Relaxed surfaces of Bi2Fe4O9 (Pbam)

Miller indices refer to the conventional cell with roughly a = 8.0 Å, b = 8.4 Å, c = 6.0 Å. A slab's termination, or an adsorbate's site, needn't be the most stable one. Unless it was free, the lattice is the bulk crystal's, which may come from another functional.

A (110) slab (16 Bi, 32 Fe and 72 O atoms), relaxed in r2SCAN with the first 52 atoms held:
120
Lattice="12.0114 0 0 -6.0057 11.6445 0 0 0 25.4632" pbc="T T F"
O -4.561 9.46 10.505
O -1.445 9.46 10.505
O 1.445 9.46 10.505
O 4.561 9.46 10.505
O 3.003 0.318 11.449
O 9.009 0.318 11.449
Bi 0 8.211 11.423
Bi 6.006 8.211 11.423
Fe -3.003 10.153 11.365
Fe 3.003 10.153 11.365
Fe 3.003 2.123 11.538
Fe 9.009 2.123 11.538
Bi 0 4.067 11.471
Bi 6.006 4.067 11.471
O -3.003 6.121 11.47
O 3.003 6.121 11.47
O 1.471 2.828 12.419
O 4.535 2.828 12.419
O 7.477 2.828 12.419
O 10.541 2.828 12.419
O -3.003 9.402 13.044
O 3.003 9.402 13.044
O 0 9.603 13.107
O 6.006 9.603 13.107
Fe -3.003 6.305 13.268
Fe 3.003 6.305 13.268
Bi 0 0.383 13.539
Bi 6.006 0.383 13.539
O 0 4.635 13.882
O 6.006 4.635 13.882
O -1.471 7.223 13.924
O 1.471 7.223 13.924
O 4.535 7.223 13.924
O 7.477 7.223 13.924
O 3.003 4.683 14.116
O 9.009 4.683 14.116
Fe -1.564 3.371 14.346
Fe 1.564 3.371 14.346
Fe 4.441 3.371 14.346
Fe 7.57 3.371 14.346
Fe -4.441 9.176 14.364
Fe -1.564 9.176 14.364
Fe 1.564 9.176 14.364
Fe 4.441 9.176 14.364
O 3.003 2.065 14.641
O 9.009 2.065 14.641
O 0 2.139 14.839
O 6.006 2.139 14.839
O -4.561 11.177 14.835
O -1.445 11.177 14.835
O 1.445 11.177 14.835
O 4.561 11.177 14.835
O 3.002 2.395 7.293
O 9.008 2.395 7.293
O 0 3.429 7.482
O 6.006 3.429 7.481
Fe 3.002 0.443 7.712
Fe 9.008 0.443 7.712
Bi 0 5.659 7.659
Bi 6.006 5.659 7.659
O -3.003 10.177 7.887
O 3.003 10.177 7.887
O 0 10.15 8.255
O 6.005 10.15 8.255
O 1.439 0.897 8.545
O 4.567 0.897 8.542
O 7.445 0.897 8.545
O 10.573 0.897 8.542
Fe 1.543 2.91 8.525
Fe 4.462 2.91 8.525
Fe 7.549 2.91 8.525
Fe 10.468 2.91 8.525
Fe -4.474 9.022 8.576
Fe -1.532 9.022 8.576
Fe 1.532 9.022 8.576
Fe 4.473 9.022 8.576
O -3.003 7.682 8.729
O 0 7.688 8.743
O 3.002 7.682 8.729
O 6.005 7.688 8.742
O -1.512 5.042 8.967
O 1.51 5.042 8.971
O 4.494 5.042 8.967
O 7.515 5.042 8.971
Fe -3.003 6.021 9.627
Fe 3.002 6.021 9.627
Bi -0.001 0.152 9.815
Bi 6.005 0.152 9.815
O 3.003 2.939 9.903
O 9.009 2.939 9.903
O -0.001 2.566 9.97
O 6.004 2.566 9.97
Bi 0.043 6.386 15.303
Bi 6.048 6.386 15.303
Fe 3.053 0.438 15.509
Fe 9.059 0.438 15.509
O 0.021 8.76 15.617
O 6.027 8.76 15.617
O -2.992 9.083 15.681
O 3.014 9.083 15.681
O 1.367 3.813 16.277
O 7.373 3.813 16.277
O -1.477 3.921 16.356
O 4.529 3.921 16.356
Fe 2.875 4.805 16.357
Fe 8.881 4.805 16.357
O 2.371 6.464 16.675
O 8.376 6.464 16.675
Bi -0.407 2.243 17.029
Bi 5.598 2.243 17.029
O 3.873 1.037 17.06
O 9.879 1.038 17.06
Fe -3.139 8.136 17.287
Fe 2.867 8.136 17.288
Bi -0.204 9.676 17.561
Bi 5.802 9.676 17.561
O -1.454 8.128 18.029
O 4.551 8.127 18.029
O -4.485 8.876 18.273
O 1.521 8.875 18.274

A (111) slab (24 Bi, 48 Fe and 108 O atoms), relaxed in r2SCAN with the first 68 atoms held:
180
Lattice="10.0128 0 0 2.8083 19.4421 0 0 0 27.0262" pbc="T T F"
O 5.872 8.34 11.254
O 12.282 18.061 11.254
Bi 8.87 5.625 11.442
Bi 11.179 9.066 11.407
Bi 5.268 15.347 11.442
Bi 7.577 18.787 11.407
O 4.126 6.356 11.631
O 10.536 16.077 11.631
O 3.253 9.186 11.753
O 9.664 18.907 11.753
O 1.89 0.06 12.181
Fe 2.737 5.311 12.235
O 8.301 9.781 12.181
Fe 9.148 15.032 12.235
Fe 2.654 1.896 12.432
O 0.936 2.838 12.381
Fe 5.879 6.764 12.419
Fe 9.065 11.617 12.432
O 7.346 12.559 12.381
Fe 12.289 16.485 12.419
O 4.557 1.152 12.617
O 10.968 10.873 12.617
Bi 5.641 3.341 12.927
O 3.554 3.699 12.854
Bi 2.039 13.062 12.927
O 9.965 13.421 12.854
O 8.519 4.372 13.146
O 4.917 14.093 13.146
O 7.783 7.023 13.174
O 4.18 16.744 13.174
O 8.62 1.3 13.515
O 1.79 6.152 13.53
Fe 4.07 9.478 13.454
O 5.018 11.021 13.515
O 8.2 15.873 13.53
Fe 10.481 19.199 13.454
Fe 9.562 2.84 13.578
Fe 5.96 12.561 13.578
O 5.853 5.305 13.862
O 5.123 7.953 13.92
O 2.25 15.026 13.862
O 11.533 17.674 13.92
Bi 7.95 8.957 14.13
Bi 4.348 18.678 14.13
O 10.065 8.618 14.227
O 6.463 18.339 14.227
O 2.627 1.439 14.445
O 9.038 11.16 14.445
Fe 4.531 0.658 14.608
Fe 7.755 5.526 14.595
Fe 10.941 10.379 14.608
Fe 4.153 15.247 14.595
O 2.682 9.493 14.66
O 9.092 19.215 14.66
Fe 10.86 6.994 14.821
Fe 7.258 16.715 14.821
O 5.287 2.557 14.863
O 11.698 12.278 14.863
O 10.357 3.16 15.277
O 6.755 12.881 15.277
O 9.474 5.964 15.431
O 5.872 15.685 15.431
Bi 2.46 3.25 15.619
Bi 4.769 6.691 15.584
Bi 8.87 12.971 15.619
Bi 11.179 16.412 15.584
O 7.728 3.98 15.808
O 4.126 13.701 15.808
O 6.474 0.579 7.517
O 10.034 8.551 7.474
O 2.872 10.3 7.517
O 6.431 18.272 7.475
Bi 1.185 1.623 7.615
O 8.501 2.832 7.581
Bi 7.596 11.344 7.615
O 4.899 12.553 7.581
O 3.22 1.901 7.731
O 9.63 11.622 7.731
Fe 1.564 9.189 8.162
Fe 7.974 18.91 8.162
O 7.749 5.74 8.326
O 10.293 5.978 8.348
Fe 8.982 7.336 8.294
O 4.146 15.461 8.326
O 6.691 15.699 8.348
Fe 5.379 17.057 8.294
O 1.064 3.542 8.405
Fe 9.165 4.365 8.368
O 7.474 13.263 8.405
Fe 5.563 14.086 8.368
Bi 2.322 5.694 8.72
Bi 8.732 15.415 8.72
Bi 7.296 1.831 8.948
Bi 3.694 11.552 8.948
O 5.666 3.438 9.129
O 4.876 6.598 9.087
O 2.064 13.159 9.129
O 11.287 16.319 9.087
Fe 4.097 2.306 9.267
Fe 6.179 5.333 9.261
Fe 10.507 12.027 9.267
Fe 2.577 15.054 9.261
O 2.411 7.834 9.384
O 8.822 17.555 9.384
O 0.582 1.152 9.642
O 6.993 10.873 9.642
O 4.891 0.619 9.737
O 11.301 10.34 9.737
O 8.489 8.11 9.857
O 4.886 17.831 9.858
O 9.12 3.812 10.231
O 5.518 13.533 10.231
Fe 0.947 3.045 10.438
Fe 4.201 7.772 10.386
Fe 7.357 12.767 10.438
Fe 10.612 17.493 10.386
O 2.829 2.44 10.563
O 1.723 5.035 10.638
Fe 7.339 9.271 10.642
O 9.24 12.161 10.563
O 8.134 14.756 10.638
Fe 3.737 18.992 10.643
O 6.762 5.528 11.084
O 3.16 15.249 11.084
O 6.869 6.801 15.913
O 3.267 16.522 15.913
Fe 6.207 3.081 16.437
O 1.804 7.402 16.417
Fe 2.605 12.802 16.437
O 8.215 17.123 16.417
O 4.54 0.475 16.51
O 10.95 10.196 16.51
Fe 2.588 9.176 16.59
Fe 8.998 18.897 16.59
Fe 9.376 4.431 16.694
O 4.481 8.541 16.719
Fe 5.774 14.152 16.694
O 10.891 18.262 16.719
Bi 9.155 1.04 17.292
Bi 5.553 10.761 17.292
O 6.98 1.548 17.357
O 2.102 1.987 17.364
O 3.378 11.269 17.357
O 8.512 11.708 17.364
O 4.959 3.939 17.46
O 1.77 4.761 17.486
O 11.37 13.66 17.461
O 8.181 14.482 17.486
Fe 7.78 7.121 17.644
Fe 4.178 16.843 17.644
O 8.705 8.696 17.659
O 5.102 18.418 17.659
Fe 3.242 0.503 17.813
Fe 9.652 10.224 17.813
O 9.171 5.825 18.011
O 5.569 15.546 18.011
O 9.57 3.025 18.121
O 5.967 12.746 18.121
Bi 1.274 6.736 18.383
Bi 7.685 16.457 18.383
Fe 1.358 3.202 18.637
Fe 3.705 4.614 18.601
O 6.288 7.202 18.646
Fe 4.691 8.01 18.647
O 2.591 8.87 18.596
Fe 7.769 12.923 18.637
Fe 10.116 14.335 18.602
O 2.686 16.923 18.646
Fe 11.102 17.731 18.647
O 9.002 18.591 18.596
O 3.587 6.431 18.777
O 9.998 16.152 18.777
O 8.71 0.142 19.092
O 5.108 9.863 19.092
O 4.212 1.05 19.271
O 10.623 10.772 19.27
Bi 6.256 1.031 19.451
Bi 2.654 10.753 19.451
O 2.627 3.741 19.774
O 9.038 13.462 19.774
